Relaxed structures from a DFT study of these cases:
- an O vacancy near the interface of amorphous Al2O3 on amorphous InGa3Zn2O8
- an O vacancy with added NH near the interface of amorphous Al2O3 on amorphous InGa3Zn2O8

They can include metastable forms and reference structures, such as a clean host or a free molecule. Learned potentials proposed many of the starting structures, and made any amorphous part.

A periodic cell (Al52Ga30HIn10NO157Zn20, charge +1, net moment 1 μB), relaxed in r2SCAN:
271
Lattice="11 0 0 0 11 0 0 0 25.3497" pbc="T T T"
O 7.873 9.378 0.231
Ga 8.36 3.919 0.252
O 0.284 9.902 0.28
In 2.506 3.907 0.446
Zn 7.574 0.333 0.727
Zn 3.615 0.688 0.705
O 5.595 7.192 0.72
Ga 9.589 9.09 0.94
Ga 5.536 5.229 0.969
Ga 3.439 7.343 1.008
O 5.801 3.196 1.222
O 3.68 5.469 1.169
O 8.95 5.472 1.181
O 1.516 7.724 1.2
In 10.987 6.188 1.259
O 8.973 2.834 1.632
O 3.001 2.301 1.683
Zn 10.916 2.872 1.707
O 3.305 10.093 1.715
O 0.361 0.993 1.764
Zn 1.453 9.71 1.894
O 8.989 10.559 2.14
O 6.279 0.359 2.19
O 0.805 4.46 2.319
O 9.873 7.799 2.335
Ga 6.05 2.101 2.635
O 6.02 5.514 2.797
Zn 8.315 6.414 2.8
O 3.935 7.825 2.779
O 7.26 8.011 3.084
Ga 10.293 0.382 3.163
Zn 8.688 3.703 3.293
Ga 5.628 7.292 3.315
Ga 3.866 9.862 3.436
Ga 2.841 2.028 3.463
In 7.296 10.021 3.478
O 0.392 9.841 3.589
O 4.661 2.555 3.879
Zn 4.79 4.587 3.909
O 0.967 6.718 3.859
O 7.286 2.467 3.959
Ga 10.737 8.08 3.954
O 2.894 0.354 4.11
Ga 1.283 4.817 4.075
O 10.025 1.872 4.272
O 8.725 5.254 4.344
Zn 2.809 7.141 4.325
O 5.427 9.785 4.398
O 1.765 2.952 4.588
O 3.122 5.215 4.685
O 8.675 10.702 4.928
O 2.953 8.924 5.032
O 5.161 7.237 5.141
Zn 1.622 10.38 5.101
Ga 8.335 1.547 5.216
Ga 5.506 2.474 5.577
O 5.919 4.282 5.629
O 10.077 8.018 5.635
Zn 10.731 2.914 5.846
O 0.538 4.713 5.823
Ga 4.623 8.865 5.96
O 6.682 1.18 6.138
In 7.826 4.989 6.264
Zn 4.819 5.877 6.387
O 8.796 2.872 6.515
In 2.456 3.869 6.533
Zn 10.771 6.342 6.582
In 9.153 9.598 6.683
O 0.595 10.328 6.668
O 4.067 2.445 6.754
O 4.55 10.459 6.985
O 7.118 9.186 7.201
O 0.957 2.475 7.435
Ga 6.324 10.822 7.366
O 9.22 5.787 7.525
O 1.39 7.041 7.456
O 6.325 6.063 7.635
Zn 1.533 0.617 7.743
O 3.68 5.089 7.743
Ga 0.931 8.754 7.69
O 4.235 8.057 7.76
O 8.889 0.246 8.109
O 10.195 8.822 8.381
Ga 4.469 1.92 8.466
In 8.042 2.189 8.489
O 6.132 1.136 8.721
Zn 2.93 6.731 8.681
Ga 3.879 9.791 8.661
In 6.207 7.848 8.754
O 3.157 0.745 8.887
O 7.102 3.991 8.902
Ga 5.425 4.843 8.886
O 2.056 9.519 8.882
Ga 0.337 2.755 9.194
Zn 8.79 5.063 9.225
O 9.627 3.239 9.575
O 0.266 0.902 9.699
O 4.513 3.304 9.684
O 5.476 9.672 9.652
Ga 9.605 0 9.836
O 1.579 3.975 9.784
Ga 9.565 7.931 9.796
O 4.835 6.303 9.938
O 7.827 7.418 9.966
Zn 1.906 0.035 10.333
O 10.085 6.277 10.456
Zn 6.333 0.196 10.574
O 8.22 1.041 10.585
O 2.196 6.945 10.7
Ga 3.038 3.326 10.761
O 9.864 9.471 10.94
In 0.825 5.408 11.243
O 2.941 9.805 11.334
O 2.467 1.731 11.487
Zn 8.333 6.37 11.599
Ga 4.224 6.341 11.677
In 9.114 2.665 11.785
O 7.958 4.497 11.894
O 3.234 4.707 12.006
Ga 2.156 8.329 11.983
O 5.363 0.899 12.079
O 10.98 3.614 12.084
Zn 3.707 0.121 12.518
O 6.015 6.504 12.472
O 10.357 1.09 12.781
Ga 1.124 1.513 12.776
Ga 9.858 9.091 12.772
O 8.512 7.792 12.918
Al 6.678 4.901 13.02
O 3.544 7.526 12.97
O 0.607 8.333 13.102
O 5.525 3.586 13.187
Ga 6.209 1.888 13.353
O 0.615 5.723 13.364
O 2.009 0.045 13.524
O 8.034 1.897 13.522
Ga 6.763 8.06 13.545
Zn 3.676 3.924 13.72
Al 0.271 4.082 13.85
O 6.583 9.863 13.755
O 1.546 2.819 13.975
O 9.706 10.02 14.332
H 8.707 4.376 14.371
Al 0.648 7.079 14.442
Ga 9.426 0.921 14.493
N 9.584 3.906 14.607
O 7.222 5.364 14.588
Al 3.761 7.481 14.78
O 4.181 5.66 14.981
O 5.594 1.385 15.084
O 5.765 7.571 15.089
O 3.365 9.263 15.129
Al 2.034 10.478 15.166
Al 6.519 10.8 15.225
O 2.124 6.844 15.326
O 3.336 3.394 15.599
Al 5.864 5.735 15.623
O 10.359 7.336 15.628
O 10.622 1.839 15.819
Al 1.574 2.516 15.815
O 0.936 4.3 15.806
O 8.115 0.29 15.891
Al 2.596 5.153 15.883
Al 9.946 9.122 15.868
O 2.374 0.949 16.066
O 0.659 9.744 16.073
Al 4.844 2.646 16.198
O 8.293 8.41 16.211
Al 9.78 3.366 16.412
O 5.753 9.836 16.474
O 5.811 4.115 16.551
Al 8.923 6.752 16.61
Al 6.565 8.254 16.729
Al 4.107 9.354 16.745
O 9.035 5.001 16.865
O 8.114 2.728 17.01
O 6.927 6.391 17.06
O 4.254 7.645 17.093
Al 7.38 4.296 17.332
Al 8.038 1.062 17.49
O 2.719 5.299 17.633
O 4.426 1.886 17.692
O 2.959 10.176 17.672
O 1.649 2.576 17.783
Al 1.205 9.62 17.808
Al 2.786 1.006 17.947
O 10.378 3.388 18.192
Al 3.035 6.97 18.169
O 1.56 7.925 18.184
O 10.386 9.112 18.26
O 6.622 0.52 18.366
Al 1.371 4.319 18.371
O 9.474 0.752 18.485
O 9.1 6.851 18.544
O 6.859 8.474 18.488
O 1.029 0.23 18.615
Al 0.03 1.769 18.568
O 0.231 5.673 18.558
Al 9.582 4.952 18.877
Al 7.289 6.772 18.891
Al 10.948 7.415 18.891
O 7.607 4.805 19.038
Al 5.25 1.507 19.248
Al 6.463 10.006 19.446
Al 9.577 10.224 19.414
O 3.496 0.919 19.713
O 4.795 9.338 19.692
O 3.567 6.784 19.817
O 6.082 2.893 20.135
O 1.986 4.238 20.102
O 6.052 6.41 20.093
O 8.069 10 20.243
O 0.562 1.909 20.277
Al 1.087 0.162 20.518
Al 6.217 4.672 20.56
O 9.81 4.797 20.633
O 0.228 7.476 20.634
O 2.163 9.72 20.595
O 5.839 0.444 20.663
Al 4.998 7.816 20.67
Al 3.846 10.439 20.717
O 10.527 10.375 20.845
Al 3.032 5.492 20.861
Al 1.387 3.032 21.285
O 4.459 4.585 21.404
Al 6.681 1.807 21.51
Al 0.1 5.845 21.53
Al 1.799 8.152 21.552
O 6.357 8.568 21.613
O 1.857 6.259 21.926
O 3.669 8.214 21.903
Al 7.705 9.566 21.931
O 8.36 2.358 21.985
O 7.272 4.88 22.042
Al 8.97 4.233 22.158
O 1.129 0.41 22.308
O 2.757 2.48 22.307
O 0.408 3.984 22.372
O 4.006 10.938 22.506
Al 10.721 10.197 22.643
Al 4.224 3.396 22.699
O 9.843 6.046 22.767
O 9.193 9.061 22.757
O 7.21 0.112 22.868
O 5.716 2.461 22.858
O 0.896 8.82 23.044
Al 2.588 0.841 23.089
O 5.076 6.394 23.398
Al 8.546 1.384 23.486
Al 6.651 5.773 23.458
Al 4.294 7.92 23.501
Al 5.473 10.819 23.546
Al 9.32 7.477 23.582
O 10.043 0.496 23.899
O 9.312 3.785 23.965
Al 0.078 3.98 24.084
O 7.649 7.116 24.064
O 5.471 9.151 24.149
O 4.116 3.502 24.453
O 2.96 8.019 24.644
O 2.166 0.567 24.736
Al 5.772 2.608 24.792
O 6.691 4.588 24.838
Al 1.133 8.386 24.796
O 5.179 0.879 24.917
O 7.592 1.926 24.885
O 0.972 5.184 24.988
O 10.347 7.699 25.008
O 0.565 2.613 25.09
Al 6.655 8.207 25.091
Al 0.456 0.766 25.255

A periodic cell (Al52Ga30HIn10NO157Zn20, charge +1, net moment 1 μB), relaxed in r2SCAN:
271
Lattice="11 0 0 0 11 0 0 0 25.3497" pbc="T T T"
Ga 8.375 3.893 0.218
O 7.881 9.375 0.232
O 0.289 9.906 0.287
In 2.501 3.898 0.458
Zn 7.6 0.341 0.743
Zn 3.603 0.677 0.705
O 5.604 7.17 0.738
Ga 5.535 5.213 0.972
Ga 3.428 7.327 1.025
Ga 9.593 9.086 0.95
O 8.963 5.45 1.143
O 5.769 3.182 1.21
O 3.678 5.457 1.18
O 1.514 7.728 1.217
In 10.992 6.181 1.272
O 8.975 2.807 1.6
O 2.983 2.283 1.687
Zn 10.917 2.859 1.711
O 3.304 10.079 1.716
O 0.36 0.982 1.77
Zn 1.448 9.724 1.914
O 8.992 10.554 2.141
O 6.274 0.338 2.175
O 0.807 4.445 2.318
O 9.867 7.786 2.34
Ga 6.031 2.08 2.619
O 6.018 5.49 2.801
Zn 8.306 6.394 2.762
O 3.934 7.81 2.788
O 7.256 7.995 3.07
Ga 10.293 0.369 3.179
Zn 8.684 3.668 3.269
Ga 5.628 7.269 3.322
Ga 3.859 9.841 3.442
Ga 2.824 2.001 3.468
In 7.289 10.005 3.474
O 0.384 9.824 3.606
O 7.284 2.436 3.926
O 4.649 2.523 3.869
Zn 4.78 4.558 3.903
O 0.959 6.7 3.855
Ga 10.726 8.059 3.965
O 2.865 0.323 4.112
Ga 1.28 4.797 4.079
O 10.019 1.867 4.27
O 8.729 5.234 4.294
Zn 2.802 7.122 4.332
O 5.424 9.768 4.397
O 1.757 2.936 4.589
O 3.118 5.199 4.675
O 8.682 10.68 4.914
O 2.96 8.899 5.04
Zn 1.617 10.336 5.132
Ga 8.322 1.524 5.2
O 5.176 7.216 5.15
Ga 5.492 2.438 5.567
O 5.918 4.243 5.611
O 10.07 7.997 5.647
O 0.538 4.7 5.826
Zn 10.714 2.909 5.864
Ga 4.634 8.846 5.967
O 6.67 1.14 6.111
In 7.825 4.99 6.208
Zn 4.826 5.84 6.384
O 8.767 2.869 6.48
In 2.448 3.853 6.543
Zn 10.774 6.322 6.609
O 4.05 2.417 6.735
In 9.144 9.571 6.683
O 0.588 10.296 6.702
O 4.551 10.442 6.991
O 7.111 9.156 7.201
O 0.957 2.458 7.442
Ga 6.331 10.802 7.379
O 9.208 5.74 7.483
O 1.366 7.042 7.492
O 6.337 6.006 7.62
O 3.676 5.075 7.732
Zn 1.526 0.604 7.751
O 4.244 8.043 7.769
Ga 0.885 8.741 7.77
O 8.866 0.254 8.058
Ga 4.457 1.904 8.447
In 8.045 2.214 8.448
O 10.139 8.855 8.459
O 6.138 1.151 8.696
Zn 2.949 6.71 8.668
Ga 3.881 9.775 8.668
In 6.207 7.808 8.758
O 3.154 0.726 8.893
Ga 5.466 4.815 8.914
O 2.057 9.495 8.925
O 7.142 3.99 9.05
Ga 0.382 2.743 9.224
Zn 8.797 5.132 9.25
O 9.651 3.217 9.498
O 5.505 9.684 9.632
O 0.264 0.873 9.707
O 4.534 3.275 9.662
O 1.68 3.95 9.757
Ga 9.604 10.932 9.76
O 4.894 6.287 9.925
O 7.823 7.258 9.943
Ga 9.537 7.883 9.887
O 10.172 6.235 10.31
Zn 1.916 0.029 10.351
Zn 6.312 0.234 10.558
O 8.223 0.99 10.554
O 2.293 6.93 10.671
Ga 3.109 3.32 10.807
O 9.808 9.463 10.953
In 0.86 5.427 11.107
O 3.002 9.818 11.34
O 2.471 1.739 11.528
In 9.13 2.617 11.62
Zn 7.736 6.312 11.705
Ga 4.323 6.407 11.692
O 0.044 3.521 11.86
Ga 2.194 8.331 11.942
O 5.318 1.041 12.036
O 3.499 4.673 12.022
O 8.147 4.466 12.083
O 5.99 6.933 12.373
Zn 3.689 0.174 12.526
O 10.3 1.157 12.819
Ga 1.101 1.522 12.797
Ga 9.815 9.07 12.781
O 8.44 7.843 12.918
O 3.461 7.484 13.02
O 0.6 8.3 12.988
O 0.71 5.615 13.247
Ga 6.172 1.881 13.387
O 1.958 0.035 13.507
Ga 6.68 8.254 13.499
O 8.017 2.124 13.593
Al 0.144 3.995 13.561
O 5.965 3.692 13.682
Al 7.79 4.11 13.791
Zn 4.089 4.174 13.754
O 6.534 10.049 13.766
O 1.353 2.834 14.05
Al 0.695 7.017 14.265
O 9.706 10.047 14.334
Ga 9.434 0.975 14.545
N 9.591 4.112 14.535
H 9.682 5.128 14.519
O 7.489 5.639 14.788
Al 3.728 7.51 14.831
O 4.207 5.725 15.037
O 5.532 1.384 15.108
O 5.776 7.643 15.096
O 3.347 9.303 15.111
Al 1.988 10.473 15.152
O 2.071 6.797 15.303
O 10.275 7.26 15.282
Al 6.486 10.865 15.298
O 3.319 3.442 15.508
Al 5.886 5.815 15.622
Al 1.481 2.513 15.837
Al 8.674 6.556 15.849
Al 9.944 9.016 15.79
O 8.094 0.37 15.893
O 10.56 1.913 15.859
Al 2.581 5.135 15.904
O 2.309 0.952 16.041
O 8.287 8.316 16.11
O 0.637 9.669 16.056
Al 4.831 2.721 16.155
O 0.915 4.276 16.19
Al 9.893 3.582 16.382
O 5.855 4.162 16.506
O 5.748 9.856 16.522
Al 6.595 8.273 16.741
Al 4.085 9.395 16.731
O 8.168 2.865 16.953
O 9.055 5.197 16.97
O 4.145 7.681 17.022
O 6.829 6.427 17.141
Al 7.393 4.398 17.368
Al 8.069 1.202 17.47
O 4.395 1.945 17.641
O 2.73 5.33 17.649
O 2.919 10.194 17.662
O 1.623 2.51 17.823
Al 1.154 9.622 17.8
Al 2.759 1.026 17.921
Al 2.978 7.009 18.146
O 10.384 3.459 18.231
Al 1.264 4.333 18.209
O 1.489 7.946 18.238
O 10.307 9.101 18.246
O 6.638 0.63 18.344
O 9.451 0.808 18.508
O 6.938 8.563 18.471
O 0.968 0.2 18.64
Al 0.013 1.805 18.586
O 0.215 5.721 18.67
Al 7.347 6.861 18.939
Al 10.838 7.434 18.915
Al 9.547 5.026 18.99
O 7.591 4.786 19.088
O 9.097 6.861 19.149
Al 5.224 1.578 19.19
Al 6.475 10.084 19.39
Al 9.547 10.255 19.401
O 3.492 0.963 19.663
O 4.83 9.364 19.689
O 3.575 6.843 19.774
O 1.966 4.225 20.015
O 6.035 2.925 20.132
O 6.05 6.452 20.08
O 0.532 1.892 20.311
O 8.041 10.085 20.271
Al 1.075 0.151 20.518
Al 6.215 4.714 20.517
O 5.777 0.475 20.626
O 2.232 9.769 20.628
O 9.825 4.636 20.731
Al 3.028 5.475 20.692
O 0.287 7.49 20.718
Al 5.003 7.839 20.666
Al 3.918 10.534 20.687
O 10.544 10.284 20.828
Al 1.432 3.037 21.229
O 4.418 4.618 21.373
Al 6.611 1.822 21.49
Al 0.069 5.71 21.591
Al 1.889 8.26 21.609
O 1.811 6.328 21.739
O 6.342 8.544 21.666
O 3.691 8.166 21.939
Al 7.688 9.55 21.93
O 8.3 2.304 21.976
O 7.233 4.871 22.037
Al 8.853 4.108 22.145
O 2.788 2.438 22.248
O 1.105 0.395 22.315
O 0.615 4.055 22.407
O 4.013 10.925 22.508
Al 10.71 10.188 22.649
Al 4.201 3.423 22.678
O 9.877 6.068 22.804
O 9.188 9.052 22.751
O 7.169 0.076 22.878
O 5.694 2.487 22.851
Al 2.583 0.83 23.073
O 0.918 8.833 23.066
Al 8.495 1.315 23.477
Al 6.65 5.764 23.471
O 5.061 6.341 23.453
Al 4.314 7.881 23.536
Al 9.316 7.479 23.601
Al 5.454 10.783 23.574
O 10.015 0.474 23.893
O 9.331 3.757 23.904
Al 0.095 3.985 24.072
O 7.645 7.107 24.076
O 5.457 9.127 24.195
O 4.086 3.504 24.436
O 2.953 7.983 24.649
O 2.161 0.569 24.724
Al 5.746 2.606 24.779
O 6.703 4.563 24.835
Al 1.133 8.389 24.822
O 5.158 0.88 24.91
O 7.578 1.917 24.871
O 0.973 5.186 24.999
O 10.349 7.711 25.021
O 0.549 2.608 25.084
Al 6.663 8.195 25.121
Al 0.453 0.764 25.255

A periodic cell (Al52Ga30HIn10NO157Zn20), relaxed in r2SCAN:
271
Lattice="11 0 0 0 11 0 0 0 25.3497" pbc="T T T"
O 7.878 9.389 0.241
Ga 8.375 3.922 0.258
O 0.295 9.919 0.296
In 2.525 3.913 0.438
Zn 7.568 0.347 0.727
Zn 3.621 0.687 0.684
O 5.632 7.196 0.762
Ga 9.596 9.109 0.941
Ga 5.551 5.239 0.978
Ga 3.429 7.343 1.019
O 5.797 3.207 1.221
O 3.692 5.475 1.17
O 8.952 5.477 1.193
O 1.517 7.739 1.213
In 10.987 6.203 1.261
O 8.983 2.838 1.641
O 3.001 2.3 1.671
Zn 10.925 2.877 1.708
O 3.295 10.105 1.713
O 0.366 0.998 1.784
Zn 1.443 9.726 1.916
O 8.983 10.577 2.137
O 6.265 0.371 2.185
O 0.792 4.472 2.319
O 9.86 7.813 2.331
Ga 6.03 2.113 2.637
O 6.009 5.506 2.817
Zn 8.31 6.415 2.802
O 3.925 7.824 2.781
O 7.26 8.006 3.116
Ga 10.277 0.395 3.175
Zn 8.684 3.695 3.301
Ga 5.62 7.291 3.313
Ga 2.814 2.031 3.449
Ga 3.847 9.868 3.435
In 7.277 10.023 3.457
O 0.369 9.845 3.602
O 4.633 2.562 3.872
Zn 4.762 4.597 3.923
O 0.94 6.728 3.852
O 7.266 2.479 3.954
Ga 10.707 8.086 3.959
O 2.867 0.359 4.107
Ga 1.248 4.827 4.072
O 9.985 1.877 4.292
O 8.702 5.25 4.349
Zn 2.781 7.147 4.321
O 5.411 9.775 4.379
O 1.737 2.961 4.566
O 3.087 5.224 4.688
O 8.643 10.699 4.91
O 2.938 8.928 5.014
O 5.148 7.224 5.143
Zn 1.611 10.381 5.114
Ga 8.28 1.534 5.221
Ga 5.446 2.465 5.582
O 9.994 7.983 5.615
O 5.865 4.273 5.651
O 0.478 4.711 5.803
Zn 10.66 2.93 5.854
Ga 4.615 8.861 5.949
O 6.615 1.155 6.103
In 7.771 4.994 6.248
Zn 4.752 5.897 6.411
O 8.717 2.872 6.522
In 2.404 3.872 6.512
Zn 10.682 6.316 6.599
O 0.519 10.303 6.635
O 3.997 2.443 6.739
In 9.056 9.555 6.654
O 4.479 10.462 6.952
O 7.004 9.168 7.128
O 0.907 2.491 7.413
O 1.327 7.026 7.398
Ga 6.251 10.824 7.372
O 9.15 5.725 7.554
Zn 1.421 0.602 7.727
O 3.604 5.088 7.742
O 6.271 6.032 7.661
O 4.165 8.04 7.735
Ga 0.837 8.725 7.663
O 8.785 0.228 8.026
O 10.097 8.771 8.351
Ga 4.362 1.919 8.46
In 7.966 2.211 8.486
Ga 3.788 9.787 8.615
O 6.05 1.181 8.681
Zn 2.797 6.691 8.721
In 6.12 7.859 8.723
O 1.971 9.492 8.841
O 3.063 0.725 8.856
Ga 5.341 4.834 8.907
O 7.019 3.991 9.064
Ga 0.282 2.749 9.169
Zn 8.685 5.079 9.305
O 0.202 0.881 9.581
O 9.577 3.232 9.566
O 5.412 9.721 9.567
O 4.386 3.301 9.674
Ga 9.545 10.969 9.732
O 1.476 3.973 9.839
O 4.715 6.318 9.917
Ga 9.512 7.955 9.854
O 7.72 7.612 9.989
Zn 1.808 0.002 10.306
Zn 6.256 0.224 10.529
O 8.155 1.02 10.466
O 9.866 6.259 10.484
O 1.867 6.865 10.602
Ga 2.937 3.304 10.803
O 9.905 9.517 10.879
In 0.557 5.325 11.276
O 2.868 9.748 11.256
O 2.359 1.686 11.469
In 9.057 2.579 11.721
Ga 4.395 6.195 11.715
Zn 7.983 6.643 11.675
Ga 2.106 8.225 11.833
O 5.206 0.94 11.988
O 8.204 4.519 12.04
O 10.979 3.361 12.135
O 3.3 4.638 12.052
Zn 3.6 0.082 12.445
O 6.1 6.19 12.402
O 10.319 0.704 12.639
Ga 1.012 1.455 12.771
O 3.562 7.468 12.801
Ga 10.008 9.514 12.785
O 8.54 8.118 12.914
O 0.586 8.334 13.007
Al 6.917 4.827 13.144
O 7.896 1.64 13.237
Ga 6.104 1.75 13.339
O 5.729 3.575 13.425
O 0.3 5.572 13.386
O 1.976 10.988 13.502
Zn 3.862 4.013 13.76
O 6.543 10.221 13.934
Al 0.146 3.884 13.956
O 1.384 2.613 14.118
Ga 7.211 8.573 14.082
Al 0.562 7.048 14.29
H 8.743 3.47 14.371
Ga 9.248 1.07 14.468
O 9.675 10.13 14.523
Al 3.762 7.497 14.591
N 9.614 3.062 14.688
O 7.468 5.631 14.677
O 4.221 5.727 14.963
O 5.764 7.655 15.03
O 5.52 1.485 15.136
O 2.093 6.812 15.11
O 3.391 9.227 15.098
Al 2.083 10.493 15.151
O 10.258 7.335 15.445
Al 6.455 0.01 15.473
O 3.324 3.473 15.564
Al 5.877 5.84 15.625
O 0.885 4.303 15.803
Al 2.527 5.189 15.85
Al 8.661 6.514 15.811
Al 1.585 2.487 15.942
O 8.117 8.337 15.897
O 8.08 0.482 15.98
Al 10.009 9.089 15.982
O 0.76 9.679 16.038
O 2.49 0.945 16.081
Al 4.84 2.768 16.21
O 10.901 1.84 16.512
Al 9.902 3.388 16.543
O 5.907 4.186 16.461
O 5.741 9.86 16.566
Al 4.105 9.329 16.716
O 9.072 5.078 16.785
Al 6.469 8.229 16.812
O 6.919 6.417 17.076
O 8.197 2.827 17.205
O 4.358 7.666 17.192
Al 7.437 4.385 17.365
Al 8.102 1.165 17.608
O 2.701 5.373 17.591
O 4.514 1.982 17.707
O 3.029 10.183 17.685
Al 1.278 9.654 17.763
O 1.86 2.656 17.858
Al 2.88 1.042 17.957
O 10.299 9.132 18.068
Al 3.053 7.004 18.207
O 1.574 7.983 18.209
O 10.503 3.533 18.314
O 6.653 0.559 18.382
Al 0.096 1.784 18.393
Al 1.373 4.352 18.417
O 6.987 8.537 18.477
O 1.077 0.217 18.591
O 9.492 0.782 18.591
O 0.293 5.759 18.583
Al 7.414 6.835 18.94
Al 10.928 7.451 18.921
Al 9.647 5.068 18.978
O 9.164 6.88 18.98
O 7.649 4.859 19.064
Al 5.308 1.559 19.26
Al 6.517 10.052 19.44
Al 9.586 10.216 19.39
O 3.592 0.932 19.694
O 4.881 9.356 19.736
O 3.583 6.811 19.851
O 6.128 2.946 20.148
O 2.004 4.298 20.143
O 6.094 6.466 20.082
O 0.624 1.913 20.202
O 8.097 10.011 20.277
Al 1.1 0.182 20.475
Al 6.273 4.731 20.549
O 2.228 9.768 20.619
O 5.905 0.492 20.685
O 9.893 4.779 20.707
O 0.331 7.519 20.659
Al 5.046 7.835 20.706
Al 3.9 10.47 20.719
O 10.586 10.303 20.796
Al 3.058 5.524 20.907
Al 1.397 3.03 21.258
O 4.503 4.624 21.422
Al 6.716 1.867 21.515
Al 0.162 5.873 21.56
Al 1.849 8.185 21.563
O 6.388 8.55 21.702
O 3.709 8.23 21.927
O 8.388 2.37 22.018
O 1.905 6.286 21.996
Al 7.73 9.568 21.955
O 7.313 4.912 22.051
Al 9.009 4.249 22.185
O 1.118 0.445 22.279
O 2.796 2.473 22.267
O 0.484 3.969 22.413
O 4.036 10.955 22.511
Al 10.754 10.202 22.616
Al 4.243 3.404 22.684
O 9.904 6.07 22.798
O 9.23 9.073 22.764
O 7.239 0.096 22.916
O 5.745 2.487 22.868
Al 2.592 0.847 23.059
O 0.94 8.858 23.061
Al 8.556 1.365 23.499
Al 6.677 5.787 23.47
O 5.101 6.409 23.456
Al 4.313 7.932 23.527
Al 9.346 7.492 23.59
Al 5.495 10.822 23.557
O 10.065 0.498 23.902
O 9.341 3.82 23.985
Al 0.107 3.989 24.098
O 7.679 7.124 24.084
O 5.47 9.166 24.196
O 4.122 3.507 24.442
O 2.172 0.575 24.712
O 2.973 8.027 24.664
Al 5.784 2.626 24.789
O 6.707 4.593 24.846
Al 1.148 8.408 24.806
O 5.199 0.894 24.921
O 7.612 1.944 24.893
O 0.991 5.194 25.01
O 10.365 7.721 25.019
O 0.576 2.618 25.111
Al 6.668 8.208 25.104
Al 0.467 0.773 25.255
